Relaxed point defects in CeHf3O8 (P1)

Each is one defect in a periodic cell, named by the atoms that it adds and removes. Nearby atoms may have rearranged, and its site needn't be the most stable one. Unless it was free, the lattice is the bulk crystal's, which may come from another functional.

One O vacancy (Ce8Hf24O63, net moment 2 μB), relaxed in r2SCAN:
95
Lattice="0.0699 0.2629 -10.6179 0.3277 -10.2151 -5.3058 -10.2032 0.3862 -15.9242" pbc="T T T"
Hf -9.702 -6.968 -29.449
O -8.756 -8.265 -28.044
Hf -7.496 -7.099 -26.62
Ce -9.954 -4.555 -26.553
O -8.353 -8.355 -25.318
O -8.448 -3.149 -25.349
O -8.454 -5.81 -25.128
O -5.72 -8.818 -24.692
Hf -9.832 -7.109 -24.081
Hf -9.918 -1.918 -24.145
Hf -7.349 -9.649 -23.801
Hf -7.512 -4.461 -23.798
O -6.182 -6.197 -23.012
O -8.745 -8.377 -22.774
O -8.925 -3.195 -22.802
O -8.811 -0.669 -22.653
O -8.709 -5.879 -22.601
O -6.437 -8.82 -22.079
O -6.647 -3.684 -22.038
Hf -7.433 -7.134 -21.472
Hf -7.601 -1.957 -21.501
Ce -9.837 -9.823 -21.226
O -5.944 -1.391 -20.476
O -5.888 -6.534 -20.189
O -3.164 -8.453 -20.124
O -8.536 -3.215 -20.058
O -8.299 -8.414 -19.996
O -8.505 -5.864 -19.908
O -8.605 -0.731 -19.906
O -5.615 -9.134 -19.419
O -5.863 -3.836 -19.292
Hf -4.441 -7.395 -18.98
Hf -9.976 -2.016 -18.823
Hf -4.81 -2.038 -18.849
Hf -7.644 -4.441 -18.628
Hf -2.162 -9.87 -18.496
Hf -7.366 -9.731 -18.526
O -6.374 -1.112 -17.778
O -3.541 -8.578 -17.549
O -8.975 -3.318 -17.497
O -3.808 -3.319 -17.501
O -3.774 -6.059 -17.42
O -8.392 -6.03 -17.365
O -8.857 -0.837 -17.318
O -6.341 -8.63 -17.017
O -6.671 -3.895 -16.811
O -1.314 -9.002 -16.733
Hf -2.349 -7.285 -16.211
Hf -7.624 -2.152 -16.168
Ce -4.762 -9.939 -15.985
Ce -5.039 0.321 -16.017
Ce -4.855 -4.662 -15.875
O -0.658 -6.756 -15.182
O -5.85 -6.612 -15.227
O -5.906 -1.658 -15.206
O -3.251 -8.556 -14.778
O -3.353 -3.365 -14.689
O -3.317 -6.027 -14.634
O -8.589 -0.874 -14.604
O -3.474 -0.875 -14.61
O -0.534 -9.16 -13.975
O -0.695 -3.98 -13.975
O -5.862 -3.977 -13.925
Hf -4.689 -7.329 -13.558
Hf -4.831 -2.155 -13.486
Hf -2.27 -9.903 -13.258
Hf -2.41 -4.704 -13.208
O -1.026 -6.447 -12.459
O -1.281 -1.299 -12.473
O -6.415 -1.187 -12.456
O -3.687 -8.644 -12.254
O -3.83 -3.473 -12.171
O -3.575 -6.144 -12.073
O -3.74 -0.991 -12.004
O -1.427 -9.177 -11.471
O -1.547 -3.988 -11.428
Hf -2.307 -7.41 -10.953
Hf -2.514 -2.272 -10.848
Ce -4.934 -4.937 -10.636
O -0.636 -6.936 -9.889
O -0.823 -1.683 -9.865
O -3.3 -6.214 -9.372
O -3.439 -3.541 -9.417
O -3.52 -1.008 -9.306
O -0.579 -9.329 -8.66
O -0.764 -4.133 -8.666
Hf -2.489 -4.865 -7.924
O -1.252 -6.607 -7.195
O -1.296 -1.449 -7.167
O -3.765 -1.097 -6.75
O -1.661 -4.156 -6.117
Hf -2.539 -2.372 -5.585
Ce 0.149 -5.04 -5.328
Ce 0.012 0.114 -5.348
O -0.879 -1.827 -4.556

One O vacancy (Ce8Hf24O63, charge +2), loosely relaxed in r2SCAN:
95
Lattice="0.0699 0.2629 -10.6179 0.3277 -10.2151 -5.3058 -10.2731 0.1234 -5.3063" pbc="T T T"
Hf -9.773 -7.235 -18.828
Hf -7.361 -9.745 -18.524
O -8.811 -8.541 -17.438
O -8.403 -6.026 -17.345
O -6.338 -8.671 -16.986
Hf -7.565 -7.376 -16.001
Ce -10.024 -4.826 -15.928
O -5.86 -6.597 -15.227
O -3.282 -8.569 -14.817
O -8.545 -3.429 -14.758
O -8.438 -8.621 -14.704
O -3.335 -6.035 -14.618
O -8.606 -0.884 -14.589
O -8.535 -6.076 -14.51
O -5.804 -9.074 -14.112
O -0.55 -9.138 -14.002
O -5.876 -3.966 -13.957
Hf -4.691 -7.346 -13.559
Hf -9.905 -7.383 -13.462
Hf -9.983 -2.192 -13.52
Hf -4.836 -2.164 -13.485
Hf -7.416 -9.927 -13.187
Hf -2.246 -9.929 -13.246
Hf -7.564 -4.753 -13.173
Hf -2.397 -4.724 -13.206
O -6.245 -6.431 -12.402
O -1.017 -6.423 -12.446
O -6.392 -1.171 -12.442
O -3.661 -8.655 -12.281
O -8.81 -8.658 -12.162
O -8.97 -3.482 -12.193
O -3.81 -3.491 -12.179
O -3.577 -6.149 -12.054
O -8.77 -6.159 -11.971
O -8.87 -0.952 -12.023
O -3.733 -1.005 -11.983
O -6.478 -9.058 -11.5
O -1.387 -9.145 -11.49
O -1.506 -3.975 -11.437
O -6.667 -3.926 -11.438
Hf -2.307 -7.414 -10.952
Hf -7.666 -2.228 -10.875
Hf -7.501 -7.415 -10.848
Hf -2.507 -2.28 -10.834
Ce -5.079 0.261 -10.682
Ce -4.926 -4.944 -10.638
O -0.653 -6.886 -9.871
O -0.845 -1.658 -9.831
O -6.024 -1.618 -9.84
O -5.946 -6.781 -9.589
O -3.248 -8.714 -9.533
O -8.378 -8.683 -9.393
O -3.312 -6.209 -9.366
O -3.451 -3.554 -9.433
O -8.609 -3.49 -9.449
O -8.583 -6.129 -9.279
O -8.69 -1.004 -9.28
O -3.532 -1.016 -9.294
O -5.707 -9.362 -8.813
O -0.605 -9.302 -8.688
O -5.946 -4.088 -8.709
O -0.772 -4.127 -8.703
Hf -4.504 -7.669 -8.374
Hf -10.051 -2.287 -8.204
Hf -4.883 -2.31 -8.224
Hf -7.719 -4.708 -8.011
Hf -2.478 -4.877 -7.92
O -1.236 -6.584 -7.179
O -6.43 -1.366 -7.154
O -1.278 -1.42 -7.148
O -3.609 -8.862 -6.947
O -9.05 -3.601 -6.881
O -3.871 -3.604 -6.886
O -3.828 -6.336 -6.79
O -8.915 -1.113 -6.69
O -3.754 -1.112 -6.734
O -6.715 -4.144 -6.211
O -1.613 -4.116 -6.151
O -1.355 -9.239 -6.141
Hf -2.417 -7.56 -5.595
Hf -2.536 -2.38 -5.576
Hf -7.693 -2.424 -5.543
Ce -5.111 0.05 -5.4
Ce 0.016 0.098 -5.353
Ce 0.15 -5.056 -5.335
Ce -4.925 -4.938 -5.255
Ce -10.237 0.116 -5.305
O -6 -1.895 -4.566
O -0.752 -6.984 -4.543
O -0.911 -1.79 -4.52
O -3.437 -3.646 -4.094
O -3.563 -1.147 -3.969
O -0.782 -4.228 -3.386
Hf -2.544 0.062 -2.571
O -1.332 -1.545 -1.829

One O vacancy (Ce8Hf24O63, charge +1, atomic moments summing to 1 μB), loosely relaxed in r2SCAN:
95
Lattice="0.0699 0.2629 -10.6179 0.3277 -10.2151 -5.3058 -10.2731 0.1234 -5.3063" pbc="T T T"
O -8.655 -8.534 -17.765
O -8.793 -6.032 -17.322
O -6.523 -9.085 -16.654
Hf -7.486 -7.32 -16.226
O -5.816 -6.771 -15.196
O -8.431 -8.563 -14.759
O -3.242 -8.554 -14.727
O -8.554 -3.302 -14.726
O -8.495 -6.018 -14.636
O -3.379 -6.029 -14.59
O -8.704 -0.695 -14.57
O -0.529 -9.136 -14.095
O -5.892 -3.968 -14.005
O -5.736 -9.174 -13.915
Hf -4.679 -7.362 -13.539
Hf -9.882 -7.342 -13.55
Hf -4.821 -2.188 -13.537
Hf -10.011 -2.136 -13.494
Hf 0.274 -7.339 -13.422
Hf -7.623 -4.675 -13.258
Hf -7.456 -9.92 -13.2
Hf -2.232 -9.893 -13.203
Hf -2.447 -4.717 -13.214
Hf -7.557 0.215 -13.08
O -6.309 -6.472 -12.538
O -1.193 -6.363 -12.445
O -6.408 -1.368 -12.413
O -8.879 -8.613 -12.155
O -3.651 -8.637 -12.183
O -9.007 -3.471 -12.191
O -3.847 -3.462 -12.183
O -8.788 -6.096 -12.098
O -3.654 -6.126 -12.011
O -3.754 -0.957 -12.025
O -8.889 -1.034 -11.947
O -1.257 -8.944 -11.58
O -1.554 -3.914 -11.471
O -6.678 -9.13 -11.372
O -6.739 -4.045 -11.434
Hf -7.425 -7.294 -11.069
Hf -2.409 -7.39 -10.86
Hf -2.546 -2.245 -10.864
Hf -7.682 -2.331 -10.798
Ce -4.819 -10.08 -10.656
Ce -4.918 -4.863 -10.603
Ce 0.202 -4.867 -10.628
Ce -10.231 0.237 -10.641
Ce -5.05 0.248 -10.574
O -5.848 -6.804 -9.892
O -0.738 -6.784 -9.839
O -5.99 -1.725 -9.832
O -0.877 -1.693 -9.846
O -3.306 -8.691 -9.45
O -8.592 -3.664 -9.427
O -3.434 -3.51 -9.421
O -8.543 -6.535 -9.326
O -3.389 -6.159 -9.277
O -3.517 -0.992 -9.264
O -8.672 -1.071 -9.25
O -0.651 -9.261 -8.71
O -5.871 -9.221 -8.693
O -5.93 -4.134 -8.657
O -0.762 -4.081 -8.675
Hf -4.767 -7.465 -8.218
Hf -10.063 -2.347 -8.21
Hf -4.884 -2.305 -8.179
Hf -2.359 -10.004 -7.926
Hf -7.621 -4.949 -7.896
Hf -2.455 -4.855 -7.892
O -6.356 -6.599 -7.173
O -1.179 -6.564 -7.141
O -6.455 -1.389 -7.132
O -1.293 -1.326 -7.149
O -3.783 -8.767 -6.901
O -9.03 -3.63 -6.893
O -3.869 -3.593 -6.872
O -3.673 -6.257 -6.718
O -8.945 -1.126 -6.72
O -3.769 -1.075 -6.703
O -1.499 -9.228 -6.179
O -6.767 -4.091 -6.169
O -1.575 -4.056 -6.152
Hf -2.445 -7.531 -5.581
Hf -7.7 -2.372 -5.588
Hf -2.565 -2.371 -5.552
Ce -4.994 -5.057 -5.325
Ce 0.141 -5.1 -5.35
O -0.833 -6.94 -4.492
O -6.107 -1.756 -4.482
O -0.905 -1.794 -4.532
O -3.481 -3.639 -4.121
O -3.586 -1.124 -3.984
O -0.824 -4.242 -3.394
O -1.322 -1.5 -1.832
Ce -0.116 -0.086 -0.147

One O vacancy (Ce8Hf24O63, charge +2), loosely relaxed in HSE06:
95
Lattice="0.0699 0.2629 -10.6179 0.3277 -10.2151 -5.3058 -10.2731 0.1234 -5.3063" pbc="T T T"
Hf -9.784 -7.252 -18.833
Hf -7.347 -9.762 -18.512
O -8.801 -8.557 -17.454
O -8.389 -6.02 -17.316
O -6.324 -8.676 -16.977
Hf -7.562 -7.387 -15.996
Ce -10.021 -4.83 -15.924
O -5.875 -6.561 -15.225
O -3.323 -8.566 -14.865
O -8.577 -3.431 -14.79
O -8.476 -8.63 -14.726
O -3.354 -6.031 -14.601
O -8.625 -0.886 -14.563
O -8.55 -6.08 -14.491
O -5.828 -9.054 -14.136
O -0.571 -9.123 -14.028
O -5.896 -3.945 -13.986
Hf -4.689 -7.36 -13.568
Hf -9.904 -7.397 -13.462
Hf -9.982 -2.202 -13.52
Hf -4.833 -2.169 -13.484
Hf -2.224 -9.96 -13.229
Hf -7.401 -9.942 -13.182
Hf -7.541 -4.777 -13.159
Hf -2.378 -4.746 -13.196
O -6.236 -6.412 -12.397
O -1.009 -6.404 -12.446
O -6.38 -1.152 -12.438
O -3.636 -8.675 -12.314
O -8.797 -8.678 -12.174
O -8.948 -3.501 -12.206
O -3.787 -3.508 -12.199
O -3.576 -6.162 -12.032
O -8.868 -0.966 -11.993
O -3.73 -1.02 -11.954
O -8.768 -6.172 -11.946
O -1.348 -9.129 -11.496
O -6.449 -9.044 -11.511
O -1.474 -3.964 -11.439
O -6.627 -3.908 -11.448
Hf -2.306 -7.422 -10.951
Hf -7.657 -2.239 -10.868
Hf -7.497 -7.432 -10.845
Hf -2.504 -2.295 -10.824
Ce -5.08 0.258 -10.678
Ce -4.925 -4.95 -10.631
O -0.667 -6.843 -9.862
O -6.036 -1.579 -9.834
O -0.861 -1.622 -9.815
O -3.298 -8.706 -9.593
O -5.951 -6.751 -9.594
O -3.479 -3.558 -9.46
O -8.62 -3.505 -9.465
O -8.409 -8.692 -9.42
O -3.323 -6.204 -9.353
O -8.606 -6.135 -9.253
O -8.707 -1.015 -9.257
O -3.547 -1.018 -9.272
O -5.73 -9.341 -8.834
O -0.636 -9.28 -8.715
O -5.961 -4.065 -8.736
O -0.788 -4.108 -8.721
Hf -4.507 -7.677 -8.384
Hf -10.051 -2.297 -8.203
Hf -4.884 -2.317 -8.223
Hf -7.711 -4.715 -8.007
Hf -2.462 -4.893 -7.911
O -1.229 -6.564 -7.175
O -1.267 -1.4 -7.14
O -6.417 -1.346 -7.149
O -3.589 -8.881 -6.979
O -9.036 -3.613 -6.899
O -3.85 -3.623 -6.9
O -3.831 -6.352 -6.77
O -8.908 -1.121 -6.662
O -3.75 -1.129 -6.702
O -6.684 -4.127 -6.222
O -1.57 -4.099 -6.157
O -1.321 -9.226 -6.147
Hf -2.421 -7.573 -5.6
Hf -2.532 -2.394 -5.565
Hf -7.691 -2.435 -5.538
Ce -5.116 0.046 -5.398
Ce 0.153 -5.074 -5.323
Ce -4.923 -4.948 -5.252
Ce -10.235 0.105 -5.3
Ce 0.021 0.091 -5.347
O -6.016 -1.853 -4.556
O -0.772 -6.951 -4.54
O -0.928 -1.748 -4.503
O -3.469 -3.645 -4.127
O -3.58 -1.14 -3.944
O -0.8 -4.207 -3.409
Hf -2.521 0.033 -2.554
O -1.314 -1.531 -1.814

One interstitial H atom (Ce8HHf24O64, charge -1), loosely relaxed in r2SCAN:
97
Lattice="0.0699 0.2629 -10.6179 0.3277 -10.2151 -5.3058 -10.2731 0.1234 -5.3063" pbc="T T T"
Hf -9.827 -7.216 -18.818
Hf -7.404 -9.763 -18.502
O -8.803 -8.492 -17.488
O -8.772 -5.988 -17.35
O -6.522 -8.991 -16.769
Hf -7.465 -7.206 -16.133
Ce -5.005 -4.829 -15.962
Ce -9.888 -9.934 -15.926
Ce -4.782 -9.928 -15.916
H -7.039 -5.332 -15.771
O -5.636 -6.957 -15.254
O -8.543 -3.404 -14.796
O -8.39 -8.57 -14.726
O -3.217 -8.597 -14.732
O -3.322 -6.058 -14.585
O -8.674 -0.864 -14.58
O -8.635 -6.101 -14.509
O -5.713 -9.204 -13.963
O -0.577 -9.166 -13.978
O -5.892 -3.964 -14.007
Hf -9.917 -7.373 -13.479
Hf -4.679 -7.383 -13.516
Hf -10.023 -2.175 -13.524
Hf -4.867 -2.17 -13.528
Hf -7.591 -4.753 -13.262
Hf -7.442 -9.896 -13.208
Hf -2.273 -9.947 -13.201
Hf -2.438 -4.734 -13.229
O -6.312 -6.465 -12.557
O -1.157 -6.466 -12.485
O -6.456 -1.282 -12.483
O -3.672 -8.665 -12.188
O -8.861 -8.64 -12.172
O -8.994 -3.472 -12.229
O -3.837 -3.465 -12.215
O -8.779 -6.133 -11.988
O -3.623 -6.139 -12.019
O -8.93 -0.962 -12.008
O -3.783 -0.956 -11.995
O -6.72 -3.97 -11.489
O -1.555 -3.957 -11.457
O -6.567 -9.111 -11.447
O -1.397 -9.147 -11.44
Hf -7.538 -7.409 -10.872
Hf -2.383 -7.428 -10.878
Hf -7.676 -2.256 -10.894
Hf -2.547 -2.25 -10.866
Ce -4.942 -4.906 -10.656
Ce -4.805 -10.077 -10.633
Ce -10.085 -4.914 -10.634
Ce 0.199 -4.918 -10.637
O -5.843 -6.862 -9.896
O -0.74 -6.86 -9.854
O -6.023 -1.689 -9.862
O -0.87 -1.663 -9.872
O -3.451 -3.537 -9.466
O -8.447 -8.69 -9.431
O -3.294 -8.706 -9.438
O -8.596 -3.525 -9.445
O -8.529 -6.172 -9.288
O -3.39 -6.181 -9.289
O -8.696 -1.007 -9.276
O -3.563 -1.029 -9.253
O -5.93 -4.136 -8.785
O -5.782 -9.275 -8.686
O -0.629 -9.305 -8.684
O -0.776 -4.102 -8.704
Hf -4.74 -7.478 -8.217
Hf -10.064 -2.306 -8.215
Hf -4.946 -2.333 -8.179
Hf -2.329 -10.052 -7.89
Hf -7.617 -4.852 -7.906
Hf -2.474 -4.868 -7.908
O -1.199 -6.58 -7.163
O -6.33 -6.546 -7.219
O -1.336 -1.427 -7.195
O -6.487 -1.314 -7.186
O -3.723 -8.772 -6.885
O -9.016 -3.605 -6.881
O -3.837 -3.609 -6.926
O -3.664 -6.271 -6.717
O -8.977 -1.085 -6.708
O -3.816 -1.112 -6.678
O -6.561 -3.812 -6.381
O -1.432 -9.251 -6.146
O -1.566 -4.093 -6.148
Hf -2.433 -7.542 -5.552
Hf -2.574 -2.403 -5.561
Hf -7.718 -2.349 -5.598
Ce 0.32 -10.195 -5.305
O -0.73 -6.986 -4.559
O -0.887 -1.808 -4.567
O -6.069 -1.764 -4.538
O -3.486 -3.661 -4.146
O -3.579 -1.139 -3.96
O -0.803 -4.243 -3.378
O -1.381 -1.551 -1.88

One interstitial H atom (Ce4HHf12O32, net moment 1 μB), relaxed in r2SCAN with the lattice free:
49
Lattice="-4.9589 -5.0619 -5.3114 -5.054 -5.3172 5.333 -10.3328 0.0182 0.0276" pbc="T T T"
O -13.732 -6.297 -3.97
O -8.582 -6.357 -3.94
O -11.079 -4.31 -3.321
O -5.926 -4.278 -3.315
Hf -7.636 -5.046 -2.558
Hf -12.823 -5 -2.548
O -11.565 -6.781 -1.848
O -16.726 -6.744 -1.844
O -9.044 -3.755 -1.553
O -3.92 -3.726 -1.542
O -14.039 -6.391 -1.39
O -8.868 -6.423 -1.365
O -16.994 -9.451 -0.766
O -11.832 -9.483 -0.804
O -6.804 -4.254 -0.777
O -12.008 -4.292 -0.738
Hf -12.75 -7.692 -0.258
Hf -7.597 -7.712 -0.252
Hf -7.778 -2.498 -0.253
Hf -2.662 -2.563 -0.171
Ce -10.191 -5.188 0.01
Ce -5.024 -5.207 0.004
Ce -5.183 -0.012 0.009
Ce -9.99 -10.304 0.053
O -11.263 -1.917 0.708
O -16.218 -7.189 0.787
O -11.04 -7.199 0.757
O -6.088 -1.979 0.76
O -13.644 -9.002 1.222
O -8.7 -3.753 1.221
O -18.801 -8.93 1.29
O -13.706 -6.464 1.326
O -13.876 -3.804 1.257
O -8.578 -6.436 1.386
O -11.18 -4.366 1.984
O -6.025 -4.418 1.987
Hf -14.976 -7.827 2.371
Hf -5.004 -2.583 2.443
Hf -10.169 -2.528 2.417
Hf -9.994 -7.751 2.469
H -17.392 -7.376 2.594
Hf -7.804 -5.004 2.711
Hf -12.879 -5.124 2.766
O -16.838 -7.102 3.343
O -11.608 -6.873 3.475
O -3.955 -3.86 3.766
O -9.166 -3.811 3.773
O -14.136 -6.548 3.91
O -8.877 -6.52 3.951
